Relaxed structures from a DFT study of EtCOOH adsorbed on W(110), with half a layer of O in threefold hollows (2×1)

They can include metastable forms and reference structures, such as a clean host or a free molecule. Learned potentials proposed many of the starting structures, and made any amorphous part.

A slab (C3H6O10W64), relaxed in r2SCAN+rVV10 with the first 32 atoms held:
83
Lattice="10.9511 0 0 -3.6504 10.3248 0 0 0 29" pbc="T T F"
W 0.913 1.291 5
W 3.65 1.291 5
W 6.388 1.291 5
W 9.126 1.291 5
W 0 3.872 5
W 2.738 3.872 5
W 5.476 3.872 5
W 8.213 3.872 5
W -0.913 6.453 5
W 1.825 6.453 5
W 4.563 6.453 5
W 7.301 6.453 5
W -1.825 9.034 5
W 0.913 9.034 5
W 3.65 9.034 5
W 6.388 9.034 5
W 0 0 7.235
W 2.738 0 7.235
W 5.476 0 7.235
W 8.213 0 7.235
W -0.913 2.581 7.235
W 1.825 2.581 7.235
W 4.563 2.581 7.235
W 7.301 2.581 7.235
W -1.825 5.162 7.235
W 0.913 5.162 7.235
W 3.65 5.162 7.235
W 6.388 5.162 7.235
W -2.738 7.744 7.235
W 0 7.744 7.235
W 2.738 7.744 7.235
W 5.476 7.744 7.235
W 0.902 1.302 9.498
W 3.629 1.298 9.46
W 6.378 1.297 9.496
W 9.109 1.303 9.459
W -0.019 3.893 9.51
W 2.72 3.883 9.459
W 5.463 3.874 9.496
W 8.195 3.885 9.469
W -0.916 6.465 9.506
W 1.809 6.464 9.461
W 4.562 6.456 9.499
W 7.289 6.458 9.47
W -1.833 9.047 9.491
W 3.64 9.042 9.498
W 6.367 9.047 9.451
W 0.898 9.051 9.459
W 8.12 7.873 11.62
W 5.375 0.082 11.664
W 10.854 0.086 11.665
W 7.302 2.541 11.704
W 1.835 2.559 11.716
W 4.46 2.664 11.656
W 9.937 2.668 11.669
W 0.929 5.142 11.72
W 6.395 5.148 11.739
W 9.03 5.203 11.715
W 3.552 5.255 11.662
W 0.013 7.72 11.709
W 5.488 7.723 11.706
W 2.644 7.824 11.664
W -0.899 10.303 11.717
W 4.583 10.297 11.714
O 1.336 0.907 12.863
O 6.813 0.897 12.856
O 0.431 3.484 12.873
O 5.894 3.45 12.866
O -0.427 6.079 12.941
O 4.981 6.075 12.877
O -1.392 8.638 12.865
O 4.08 8.65 12.863
O 7.86 5.376 13.553
H -1.085 6.125 14.338
C 8.042 5.787 14.733
H 6.148 7.773 14.789
O -1.736 6.149 15.129
H 6.082 5.315 15.311
C 6.905 5.93 15.674
C 6.484 7.407 15.76
H 7.31 8.029 16.103
H 5.654 7.505 16.458
H 7.227 5.575 16.655

A slab (C3H6O10W64), relaxed in r2SCAN+rVV10 with the first 32 atoms held:
83
Lattice="10.9511 0 0 -3.6504 10.3248 0 0 0 29" pbc="T T F"
W 0.913 1.291 5
W 3.65 1.291 5
W 6.388 1.291 5
W 9.126 1.291 5
W 0 3.872 5
W 2.738 3.872 5
W 5.476 3.872 5
W 8.213 3.872 5
W -0.913 6.453 5
W 1.825 6.453 5
W 4.563 6.453 5
W 7.301 6.453 5
W -1.825 9.034 5
W 0.913 9.034 5
W 3.65 9.034 5
W 6.388 9.034 5
W 0 0 7.235
W 2.738 0 7.235
W 5.476 0 7.235
W 8.213 0 7.235
W -0.913 2.581 7.235
W 1.825 2.581 7.235
W 4.563 2.581 7.235
W 7.301 2.581 7.235
W -1.825 5.162 7.235
W 0.913 5.162 7.235
W 3.65 5.162 7.235
W 6.388 5.162 7.235
W -2.738 7.744 7.235
W 0 7.744 7.235
W 2.738 7.744 7.235
W 5.476 7.744 7.235
W 0.901 1.294 9.496
W 3.633 1.305 9.47
W 6.368 1.312 9.51
W 9.108 1.302 9.459
W -0.001 3.875 9.499
W 2.727 3.876 9.472
W 5.472 3.883 9.507
W 8.197 3.883 9.46
W -0.923 6.461 9.498
W 1.804 6.466 9.451
W 4.556 6.466 9.49
W 7.287 6.47 9.457
W -1.835 9.041 9.495
W 0.896 9.046 9.459
W 3.639 9.045 9.498
W 6.367 9.042 9.459
W 3.558 5.29 11.62
W 5.373 0.086 11.668
W 10.846 0.081 11.653
W 1.835 2.567 11.741
W 4.463 2.62 11.725
W 7.317 2.561 11.72
W 9.938 2.674 11.662
W 0.927 5.142 11.71
W 6.403 5.141 11.706
W 9.034 5.243 11.662
W 0.02 7.716 11.714
W 5.489 7.723 11.715
W 2.64 7.829 11.666
W 8.113 7.826 11.662
W -0.911 10.285 11.703
W 4.571 10.303 11.716
O 1.327 0.866 12.859
O 6.818 0.905 12.872
O 0.418 3.492 12.878
O 5.962 3.503 12.938
O -0.484 6.069 12.862
O 4.998 6.059 12.862
O -1.401 8.641 12.854
O 4.073 8.652 12.862
O 3.303 2.782 13.592
H 5.29 3.654 14.307
C 3.465 3.339 14.716
H 1.203 1.784 15.023
O 4.626 3.759 15.082
H 1.64 4.239 15.11
C 2.315 3.547 15.631
C 1.562 2.25 15.938
H 2.206 1.542 16.462
H 2.682 4.038 16.53
H 0.707 2.472 16.575

A slab (C3H6O10W64), relaxed in r2SCAN+rVV10 with the first 32 atoms held:
83
Lattice="10.9511 0 0 -3.6504 10.3248 0 0 0 29" pbc="T T F"
W 0.913 1.291 5
W 3.65 1.291 5
W 6.388 1.291 5
W 9.126 1.291 5
W 0 3.872 5
W 2.738 3.872 5
W 5.476 3.872 5
W 8.213 3.872 5
W -0.913 6.453 5
W 1.825 6.453 5
W 4.563 6.453 5
W 7.301 6.453 5
W -1.825 9.034 5
W 0.913 9.034 5
W 3.65 9.034 5
W 6.388 9.034 5
W 0 0 7.235
W 2.738 0 7.235
W 5.476 0 7.235
W 8.213 0 7.235
W -0.913 2.581 7.235
W 1.825 2.581 7.235
W 4.563 2.581 7.235
W 7.301 2.581 7.235
W -1.825 5.162 7.235
W 0.913 5.162 7.235
W 3.65 5.162 7.235
W 6.388 5.162 7.235
W -2.738 7.744 7.235
W 0 7.744 7.235
W 2.738 7.744 7.235
W 5.476 7.744 7.235
W 0.905 1.303 9.49
W 3.636 1.307 9.457
W 6.378 1.298 9.498
W 9.105 1.303 9.451
W -0.011 3.883 9.498
W 2.716 3.88 9.459
W 5.466 3.878 9.495
W 8.197 3.884 9.459
W -0.933 6.474 9.51
W 1.807 6.465 9.459
W 4.551 6.456 9.496
W 7.283 6.467 9.47
W -1.829 9.045 9.507
W 0.896 9.045 9.46
W 3.65 9.038 9.499
W 6.377 9.039 9.472
W 10.859 0.128 11.621
W 5.384 0.081 11.662
W 1.839 2.56 11.716
W 7.321 2.553 11.714
W 4.462 2.663 11.663
W 9.941 2.667 11.666
W 0.921 5.141 11.716
W 6.39 5.122 11.703
W 3.545 5.243 11.653
W 9.024 5.248 11.668
W 0.017 7.723 11.719
W 5.485 7.729 11.741
W 2.638 7.837 11.662
W 8.114 7.782 11.724
W -0.898 10.303 11.706
W 4.578 10.304 11.71
O 1.348 0.896 12.862
O 6.817 0.906 12.863
O 0.423 3.489 12.862
O 5.9 3.478 12.854
O 4.977 6.028 12.859
O -0.483 6.067 12.872
O -1.338 8.666 12.937
O 4.069 8.654 12.879
O 6.955 7.944 13.591
H -2.009 8.81 14.309
C 7.119 8.489 14.72
H 4.879 6.903 15.037
O -2.671 8.909 15.087
H 5.283 9.363 15.128
C 5.972 8.68 15.641
C 5.243 7.37 15.951
H 5.903 6.668 16.462
H 6.337 9.173 16.541
H 4.393 7.577 16.599

A slab (C3H6O10W64), relaxed in r2SCAN+rVV10 with the first 32 atoms held:
83
Lattice="10.9511 0 0 -3.6504 10.3248 0 0 0 29" pbc="T T F"
W 0.913 1.291 5
W 3.65 1.291 5
W 6.388 1.291 5
W 9.126 1.291 5
W 0 3.872 5
W 2.738 3.872 5
W 5.476 3.872 5
W 8.213 3.872 5
W -0.913 6.453 5
W 1.825 6.453 5
W 4.563 6.453 5
W 7.301 6.453 5
W -1.825 9.034 5
W 0.913 9.034 5
W 3.65 9.034 5
W 6.388 9.034 5
W 0 0 7.235
W 2.738 0 7.235
W 5.476 0 7.235
W 8.213 0 7.235
W -0.913 2.581 7.235
W 1.825 2.581 7.235
W 4.563 2.581 7.235
W 7.301 2.581 7.235
W -1.825 5.162 7.235
W 0.913 5.162 7.235
W 3.65 5.162 7.235
W 6.388 5.162 7.235
W -2.738 7.744 7.235
W 0 7.744 7.235
W 2.738 7.744 7.235
W 5.476 7.744 7.235
W 0.894 1.31 9.508
W 3.633 1.302 9.46
W 6.374 1.292 9.491
W 9.106 1.305 9.468
W -0.005 3.882 9.507
W 2.722 3.883 9.461
W 5.476 3.874 9.502
W 8.2 3.878 9.47
W -0.92 6.465 9.492
W 1.811 6.468 9.46
W 4.553 6.462 9.498
W 7.28 6.466 9.45
W -1.835 9.045 9.499
W 0.891 9.041 9.46
W 3.641 9.04 9.495
W 6.372 9.046 9.458
W 9.034 5.293 11.627
W 5.378 0.087 11.655
W 10.849 0.085 11.663
W 1.845 2.561 11.717
W 7.318 2.578 11.738
W 9.955 2.626 11.714
W 4.467 2.677 11.661
W 0.927 5.132 11.713
W 6.403 5.15 11.707
W 3.561 5.241 11.662
W 0.016 7.723 11.716
W 5.495 7.716 11.713
W 2.637 7.829 11.663
W 8.117 7.826 11.667
W -0.9 10.301 11.717
W 4.563 10.288 11.702
O 1.343 0.902 12.869
O 6.807 0.864 12.867
O 0.465 3.497 12.894
O 5.906 3.486 12.934
O -0.48 6.059 12.864
O 4.996 6.071 12.864
O 4.08 8.643 12.854
O -1.404 8.651 12.863
O 8.65 2.774 13.54
H 6.604 3.435 14.347
C 8.45 3.161 14.725
H -0.121 1.725 14.823
O 7.262 3.472 15.124
H -0.733 4.087 15.279
C 9.579 3.288 15.677
C -0.561 1.994 15.783
H 9.769 1.168 16.131
H 0.252 2.136 16.495
H 9.182 3.608 16.639

A slab (C3H6O10W64), relaxed in r2SCAN+rVV10 with the first 32 atoms held:
83
Lattice="10.9511 0 0 -3.6504 10.3248 0 0 0 29" pbc="T T F"
W 0.913 1.291 5
W 3.65 1.291 5
W 6.388 1.291 5
W 9.126 1.291 5
W 0 3.872 5
W 2.738 3.872 5
W 5.476 3.872 5
W 8.213 3.872 5
W -0.913 6.453 5
W 1.825 6.453 5
W 4.563 6.453 5
W 7.301 6.453 5
W -1.825 9.034 5
W 0.913 9.034 5
W 3.65 9.034 5
W 6.388 9.034 5
W 0 0 7.235
W 2.738 0 7.235
W 5.476 0 7.235
W 8.213 0 7.235
W -0.913 2.581 7.235
W 1.825 2.581 7.235
W 4.563 2.581 7.235
W 7.301 2.581 7.235
W -1.825 5.162 7.235
W 0.913 5.162 7.235
W 3.65 5.162 7.235
W 6.388 5.162 7.235
W -2.738 7.744 7.235
W 0 7.744 7.235
W 2.738 7.744 7.235
W 5.476 7.744 7.235
W 3.627 1.292 9.441
W 2.72 3.878 9.45
W 0.897 9.051 9.445
W 0.89 1.304 9.503
W 6.375 1.286 9.479
W 9.1 1.305 9.473
W -0.023 3.894 9.516
W 5.473 3.87 9.493
W 8.192 3.886 9.49
W -0.907 6.473 9.493
W 1.813 6.466 9.455
W 4.562 6.452 9.497
W 7.296 6.453 9.482
W -1.836 9.047 9.495
W 3.643 9.041 9.497
W 6.37 9.046 9.456
W 5.381 0.083 11.638
W 4.462 2.66 11.632
W 3.567 5.249 11.649
W 8.128 7.856 11.641
W 10.859 0.094 11.673
W 1.859 2.556 11.704
W 9.979 2.677 11.684
W 0.933 5.151 11.71
W 0.015 7.714 11.688
W 5.502 7.716 11.716
W 2.651 7.826 11.654
W -0.891 10.304 11.706
W 4.583 10.299 11.716
W 7.299 2.553 11.756
W 6.406 5.14 11.771
W 9.033 5.202 11.784
O 4.084 8.648 12.847
O -1.389 8.656 12.846
O 6.796 0.847 12.87
O 1.339 0.903 12.858
O 5.801 3.431 12.874
O 0.492 3.474 12.872
O -0.361 6.141 12.903
O 4.973 6.088 12.87
O 7.75 5.294 13.503
O 8.164 2.98 13.783
C 8.697 4.336 13.79
H 7.49 2.854 14.478
H -0.422 4.408 14.874
H -1.389 6.754 15.005
C -1.481 4.584 15.072
C -1.697 5.962 15.686
H 9.165 3.809 15.785
H 8.206 6.122 15.942
H -1.104 6.048 16.597

The free adsorbate (C3H6O2), relaxed in r2SCAN+rVV10:
11
C3H6O2
C -0.89 0.947 0.431
C -0.411 -0.507 0.361
C 0.672 -0.641 -0.67
O 0.506 -0.887 -1.836
O 1.899 -0.397 -0.146
H -1.694 1.044 1.159
H -0.078 1.61 0.729
H -1.265 1.274 -0.539
H -0.033 -0.826 1.333
H -1.229 -1.161 0.063
H 2.523 -0.457 -0.885

A slab (C3H6O10W64), relaxed in rev-vdW-DF2 with the first 32 atoms held:
83
Lattice="10.9873 0 0 -3.6624 10.3589 0 0 0 29.0957" pbc="T T F"
W 0.916 1.295 5.017
W 3.662 1.295 5.017
W 6.409 1.295 5.017
W 9.156 1.295 5.017
W 0 3.885 5.017
W 2.747 3.885 5.017
W 5.494 3.885 5.017
W 8.24 3.885 5.017
W -0.916 6.474 5.017
W 1.831 6.474 5.017
W 4.578 6.474 5.017
W 7.325 6.474 5.017
W -1.831 9.064 5.017
W 0.916 9.064 5.017
W 3.662 9.064 5.017
W 6.409 9.064 5.017
W 0 0 7.259
W 2.747 0 7.259
W 5.494 0 7.259
W 8.24 0 7.259
W -0.916 2.59 7.259
W 1.831 2.59 7.259
W 4.578 2.59 7.259
W 7.325 2.59 7.259
W -1.831 5.179 7.259
W 0.916 5.179 7.259
W 3.662 5.179 7.259
W 6.409 5.179 7.259
W -2.747 7.77 7.259
W 0 7.77 7.259
W 2.747 7.77 7.259
W 5.494 7.77 7.259
W 0.903 1.306 9.528
W 3.64 1.305 9.488
W 6.399 1.301 9.525
W 9.138 1.309 9.489
W -0.021 3.906 9.539
W 2.728 3.897 9.488
W 5.481 3.887 9.526
W 8.221 3.899 9.496
W -0.919 6.486 9.533
W 1.814 6.487 9.489
W 4.577 6.477 9.529
W 7.313 6.481 9.499
W -1.839 9.078 9.519
W 0.901 9.083 9.486
W 3.652 9.072 9.528
W 6.388 9.079 9.48
W 5.388 0.087 11.701
W 10.884 0.094 11.703
W 1.835 2.571 11.748
W 7.319 2.554 11.737
W 4.468 2.676 11.693
W 9.965 2.682 11.708
W 9.057 5.228 11.745
W 3.557 5.277 11.699
W 0.007 7.749 11.741
W 5.502 7.752 11.739
W 2.648 7.857 11.7
W 8.144 7.905 11.658
W -0.908 10.34 11.748
W 4.592 10.335 11.746
W 0.927 5.161 11.752
W 6.408 5.167 11.772
O 1.343 0.914 12.907
O 6.837 0.904 12.901
O 0.435 3.499 12.918
O 5.908 3.465 12.909
O 4.994 6.097 12.921
O -1.394 8.671 12.91
O 4.096 8.681 12.907
O -0.421 6.102 12.983
O 7.889 5.391 13.588
H -1.067 6.097 14.394
C 8.082 5.745 14.794
H 6.129 7.698 14.923
O -1.719 6.086 15.2
H 6.128 5.213 15.379
C 6.947 5.842 15.753
C 6.488 7.309 15.886
H 7.305 7.948 16.245
H 5.656 7.364 16.601
H 7.287 5.463 16.727

A slab (C3H6O10W64), relaxed in vdW-DF2 with the first 32 atoms held:
83
Lattice="11.2424 0 0 -3.7475 10.5994 0 0 0 29.7714" pbc="T T F"
W 0.937 1.325 5.133
W 3.747 1.325 5.133
W 6.558 1.325 5.133
W 9.369 1.325 5.133
W 0 3.975 5.133
W 2.811 3.975 5.133
W 5.622 3.975 5.133
W 8.431 3.975 5.133
W -0.937 6.625 5.133
W 1.873 6.625 5.133
W 4.684 6.625 5.133
W 7.495 6.625 5.133
W -1.874 9.274 5.133
W 0.937 9.274 5.133
W 3.747 9.274 5.133
W 6.558 9.274 5.133
W 0 0 7.428
W 2.811 0 7.428
W 5.622 0 7.428
W 8.431 0 7.428
W -0.937 2.65 7.428
W 1.873 2.65 7.428
W 4.684 2.65 7.428
W 7.495 2.65 7.428
W -1.874 5.299 7.428
W 0.937 5.299 7.428
W 3.747 5.299 7.428
W 6.558 5.299 7.428
W -2.811 7.95 7.428
W 0 7.95 7.428
W 2.811 7.95 7.428
W 5.622 7.95 7.428
W 3.725 1.339 9.71
W 6.55 1.334 9.75
W 9.349 1.337 9.71
W 2.79 3.986 9.708
W 8.419 3.993 9.723
W 1.856 6.639 9.707
W 4.682 6.632 9.749
W 7.489 6.632 9.72
W -1.88 9.289 9.748
W 0.921 9.297 9.702
W 6.538 9.288 9.705
W 0.924 1.336 9.754
W -0.022 3.997 9.765
W 5.615 3.982 9.751
W -0.941 6.635 9.763
W 3.74 9.283 9.752
W 8.324 8.06 11.948
W 5.501 0.089 11.971
W 11.127 0.089 11.979
W 1.889 2.619 12.028
W 7.508 2.602 12.015
W 4.552 2.726 11.972
W 10.183 2.735 11.976
W 0.966 5.27 12.019
W 6.553 5.258 12.009
W 3.612 5.393 11.969
W 0.033 7.93 12.006
W 5.654 7.917 12.018
W 2.705 8.042 11.967
W -0.914 10.571 12.027
W 4.716 10.563 12.025
W 9.226 5.35 12.07
O 1.37 0.919 13.189
O 6.996 0.911 13.18
O 0.436 3.571 13.195
O 6.047 3.553 13.172
O 5.122 6.213 13.181
O -0.383 6.274 13.24
O -1.423 8.862 13.185
O 4.193 8.865 13.184
O 8.397 5.26 14.215
H -0.85 6.293 14.833
C 8.687 5.644 15.377
H 6.076 6.632 15.498
O -1.396 6.208 15.678
H 7.176 4.572 16.397
C 6.652 6.688 16.422
C 7.689 5.53 16.499
H 7.147 7.659 16.476
H 5.961 6.607 17.262
H 8.221 5.557 17.45
